Relaxed surfaces of Nb2Te3 (P21/m)

Miller indices refer to the conventional cell with roughly a = 7.0 Å, b = 3.7 Å, c = 9.9 Å, beta = 103.5°. A slab's termination, or an adsorbate's site, needn't be the most stable one. Unless it was free, the lattice is the bulk crystal's, which may come from another functional.

A (112) slab (20 Nb and 30 Te atoms), relaxed in r2SCAN+rVV10:
50
Lattice="7.9565 0 0 1.1284 12.2071 0 0 0 27.4315" pbc="T T F"
Te 2.268 9.938 7.113
Te 6.795 0.725 8.153
Te 2.8 1.067 8.527
Te 2.57 4.779 8.604
Te 6.667 4.912 8.559
Nb 2.277 7.673 8.639
Nb 0.383 2.823 8.919
Nb 5.119 2.691 9.076
Nb 3.718 10.384 9.331
Te 7.908 8.256 9.773
Te 4.581 7.875 9.894
Nb 0.72 5.785 10.674
Te 6.128 11.042 10.686
Nb 6.479 1.187 10.927
Te 1.982 11.374 11.137
Nb 2.228 8.455 11.33
Nb 3.217 0.769 11.475
Te 0.829 2.869 11.544
Te 4.682 3.132 11.679
Te 2.819 5.915 12.349
Te 6.427 6.038 12.256
Te 4.433 8.988 13.253
Nb 5.796 11.341 13.436
Te 8.334 9.342 13.536
Nb 6.78 3.627 13.624
Nb 0.622 6.541 13.807
Te 7.023 0.826 13.895
Nb 2.734 11.034 13.995
Te 2.968 1.18 14.178
Te 4.582 4.253 15.082
Te 0.975 4.13 15.176
Te 2.72 7.036 15.752
Te 6.572 7.299 15.888
Nb 4.184 9.399 15.957
Nb 5.174 1.713 16.101
Te 6.547 11.001 16.294
Nb 0.922 8.981 16.505
Te 2.402 11.333 16.746
Nb 6.682 4.383 16.757
Te 2.82 2.293 17.538
Te 7.45 1.912 17.659
Nb 4.812 11.991 18.101
Nb 2.282 7.477 18.356
Nb 7.018 7.345 18.512
Nb 5.124 2.495 18.792
Te 4.831 5.389 18.828
Te 0.734 5.256 18.873
Te 4.601 9.101 18.904
Te 8.563 9.443 19.279
Te 5.134 0.231 20.318

A (112) slab (28 Nb and 42 Te atoms), relaxed in r2SCAN+rVV10:
70
Lattice="7.9565 0 0 1.1284 12.2071 0 0 0 32.4924" pbc="T T F"
Te 2.279 9.836 7.091
Te 6.758 0.686 8.087
Te 2.784 1.014 8.447
Te 2.62 4.689 8.505
Te 6.68 4.861 8.476
Nb 2.268 7.533 8.626
Nb 0.385 2.754 8.872
Nb 5.081 2.659 9.008
Nb 3.741 10.292 9.289
Te 4.632 7.768 9.808
Te 7.961 8.258 9.836
Nb 0.801 5.728 10.468
Te 6.126 11.007 10.669
Nb 6.483 1.184 10.845
Te 1.984 11.389 11.064
Nb 2.365 8.543 11.217
Nb 3.231 0.782 11.363
Te 0.827 2.895 11.489
Te 4.683 3.164 11.605
Te 6.533 6.036 12.299
Te 2.595 5.994 12.459
Te 4.478 8.876 13.309
Nb 5.806 11.269 13.41
Nb 6.745 3.609 13.622
Te 8.392 9.23 13.587
Te 7.022 0.767 13.789
Nb 2.789 11.006 13.818
Te 3.018 1.143 14.061
Nb 8.354 6.331 14.314
Te 1.06 3.808 15.029
Te 4.566 4.249 15.049
Nb 5.186 1.633 15.931
Te 2.7 6.926 15.955
Nb 4.122 9.268 16.03
Te 6.588 7.342 16.212
Te 6.531 10.955 16.28
Nb 1.041 9.029 16.462
Te 2.463 11.371 16.537
Nb 6.805 4.457 16.562
Te 7.425 1.841 17.443
Te 2.975 2.282 17.464
Nb 4.765 11.966 18.178
Te 1.016 4.947 18.431
Te 4.969 5.323 18.703
Nb 2.373 7.292 18.674
Nb 5.246 2.481 18.87
Te 4.727 9.067 18.906
Nb 7.313 7.028 19.082
Te 8.642 9.421 19.184
Te 1.439 0.096 20.033
Te 5.458 0.054 20.194
Te 7.308 2.926 20.888
Te 3.207 3.194 21.003
Nb 0.803 5.308 21.129
Nb 2.798 9.754 21.275
Te 3.179 6.908 21.429
Nb 5.508 4.906 21.648
Te 6.993 7.29 21.824
Nb 3.233 0.362 22.025
Te 5.158 10.039 22.656
Te 8.487 10.529 22.684
Nb 1.422 8.005 23.203
Nb 6.91 3.431 23.485
Nb 3.649 3.336 23.62
Nb 2.895 10.764 23.867
Te 5.311 1.229 24.016
Te 1.414 1.401 23.987
Te 1.251 5.076 24.046
Te 5.233 5.404 24.406
Te 2.884 8.461 25.401

A (013) slab (20 Nb and 30 Te atoms), relaxed in r2SCAN+rVV10:
50
Lattice="7.0648 0 0 -2.5213 14.5226 0 0 0 26.1353" pbc="T T F"
Te 4.334 0.868 7.188
Te 4.273 10.703 7.299
Te 6.024 5.817 7.401
Nb 4.889 3.349 8.086
Nb 5.439 8.442 8.18
Te 0.876 9.232 8.575
Te 2.751 4.629 8.929
Te -1.742 14.188 8.851
Nb 2.532 1.898 9.027
Nb -0.782 11.371 9.002
Te 1.727 12.598 9.626
Nb 4.903 0.749 9.975
Te -0.388 3.048 10.095
Te 3.757 7.928 10.188
Nb 5.301 5.604 10.334
Nb -0.833 8.966 10.803
Te 0.611 6.531 11.128
Nb -0.173 13.742 11.32
Te 5.058 11.499 11.409
Te 3.013 1.877 11.664
Te 1.638 9.858 12.124
Te 6.511 0.302 12.426
Nb 2.265 12.519 12.354
Te 3.729 5.212 12.501
Nb 5.414 3.057 12.742
Nb -0.871 5.931 13.393
Te 0.815 3.776 13.634
Te 5.097 8.687 13.71
Nb -0.243 10.992 13.781
Te 0.385 13.653 14.012
Te 1.531 7.112 14.471
Te 4.029 12.012 14.726
Nb 2.195 9.769 14.815
Te 3.933 2.457 15.007
Nb 5.377 0.022 15.332
Nb 6.307 3.385 15.802
Te 0.786 1.06 15.948
Te 4.932 5.94 16.04
Nb -0.359 8.24 16.16
Te 0.295 10.913 16.509
Nb 2.012 7.09 17.109
Nb 2.804 12.14 17.134
Te 1.792 4.36 17.206
Te 3.764 9.323 17.284
Te 1.146 14.279 17.56
Nb 6.169 0.546 17.956
Nb -0.345 5.64 18.049
Te 5.584 3.171 18.734
Te 4.814 12.808 18.836
Te 0.21 8.121 18.947

A (11-1) slab (16 Nb and 24 Te atoms), relaxed in r2SCAN+rVV10:
40
Lattice="7.9565 0 0 4.0342 9.7322 0 0 0 27.3425" pbc="T T F"
Te 2.95 1.741 7.202
Te 6.845 1.56 7.595
Te 6.697 5.204 8.292
Nb 4.647 3.438 8.657
Te 2.684 5.396 8.665
Nb 4.745 0.599 9.045
Nb 1.445 0.67 9.28
Nb 4.883 6.558 9.777
Te 7.157 8.403 10.113
Te 11.217 8.863 10.215
Te 8.97 2.94 10.622
Te 5.384 2.337 11.036
Nb 3.434 4.52 11.256
Nb 2.846 1.091 11.618
Te 9.175 6.114 11.978
Te 5.656 5.767 12.201
Nb 7.825 1.162 12.45
Nb 3.463 7.338 12.838
Te 5.703 9.077 13.408
Te 9.656 9.478 13.519
Te 3.557 3.046 13.824
Te 7.51 3.447 13.935
Nb 9.75 5.186 14.504
Nb 1.353 1.63 14.892
Te 7.557 6.757 15.141
Te 4.038 6.41 15.364
Nb 6.333 1.701 15.724
Nb 9.779 8.003 16.087
Te 3.795 0.454 16.306
Te 4.243 9.584 16.721
Te 1.996 3.661 17.128
Te 6.056 4.12 17.229
Nb 8.33 5.966 17.566
Nb 7.734 2.121 18.062
Nb 4.434 2.193 18.297
Te 10.529 7.128 18.678
Nb 8.566 9.085 18.686
Te 6.517 7.32 19.05
Te 2.334 1.231 19.748
Te 6.229 1.05 20.14

A (10-2) slab (12 Nb and 18 Te atoms), relaxed in r2SCAN+rVV10 with the first 13 atoms held:
30
Lattice="3.66 0 0 0 15.0033 0 0 0 29.2671" pbc="T T F"
Te 2.745 0.618 11.866
Nb 2.745 12.732 12.276
Te 2.745 10.119 12.925
Nb 0.915 2.301 13.033
Te 2.745 4.572 13.104
Te 0.915 13.107 14.528
Nb 2.745 0.375 14.599
Te 0.915 7.56 14.707
Nb 0.915 4.947 15.356
Te 0.915 2.058 15.766
Te 2.745 10.156 16.342
Nb 2.745 7.266 16.752
Te 2.745 4.653 17.401
Te 2.745 5.971 7.488
Te 2.745 9.849 8.691
Nb 0.915 7.622 8.752
Te 0.915 3.527 10.249
Te 0.915 12.99 10.154
Nb 2.745 5.735 10.292
Nb 0.915 10.383 10.906
Te 0.915 7.475 11.437
Nb 0.915 11.752 17.672
Te 2.745 13.97 17.826
Te 0.915 7.602 18.981
Nb 2.745 9.811 19.002
Te 0.915 2.059 19.435
Nb 0.915 14.293 20.227
Te 0.915 11.303 20.434
Nb 2.745 1.148 21.223
Te 2.745 13.783 22.391

A (010) slab (16 Nb and 24 Te atoms), relaxed in r2SCAN+rVV10:
40
Lattice="7.0648 0 0 -2.5213 9.5052 0 0 0 27.5898" pbc="T T F"
Te -0.035 4.621 6.869
Te -0.786 8.163 6.943
Te 2.658 2.228 7.106
Nb 4.224 0.154 7.725
Nb 5.049 3.289 8.019
Te 6.456 1.255 9.101
Nb -0.824 6.052 9.103
Nb 2.189 0.06 9.309
Te 3.702 5.137 9.344
Te 1.613 7.533 9.328
Nb 5.293 3.405 10.854
Te 0.641 4.622 10.953
Te -1.959 7.958 11.048
Nb 4.706 0.027 11.101
Te 2.775 2.041 11.084
Nb 2.284 0.012 12.857
Te 6.451 1.513 12.852
Te 3.848 4.867 12.874
Nb -0.805 6.02 12.876
Te 1.675 7.542 12.901
Te 2.868 1.964 14.688
Nb 5.349 3.485 14.714
Te 0.695 4.638 14.715
Te -1.908 7.992 14.738
Nb 2.26 9.494 14.733
Te 6.503 1.547 16.542
Te 1.768 7.464 16.505
Nb -0.162 9.479 16.489
Te 3.903 4.883 16.637
Nb -0.75 6.1 16.736
Te 0.841 4.368 18.246
Te 2.931 1.972 18.261
Nb 2.354 9.445 18.281
Nb 5.367 3.453 18.487
Te -1.912 8.25 18.489
Nb -0.506 6.216 19.571
Nb 0.319 9.351 19.865
Te 1.886 7.277 20.483
Te 5.329 1.342 20.646
Te 4.579 4.884 20.721
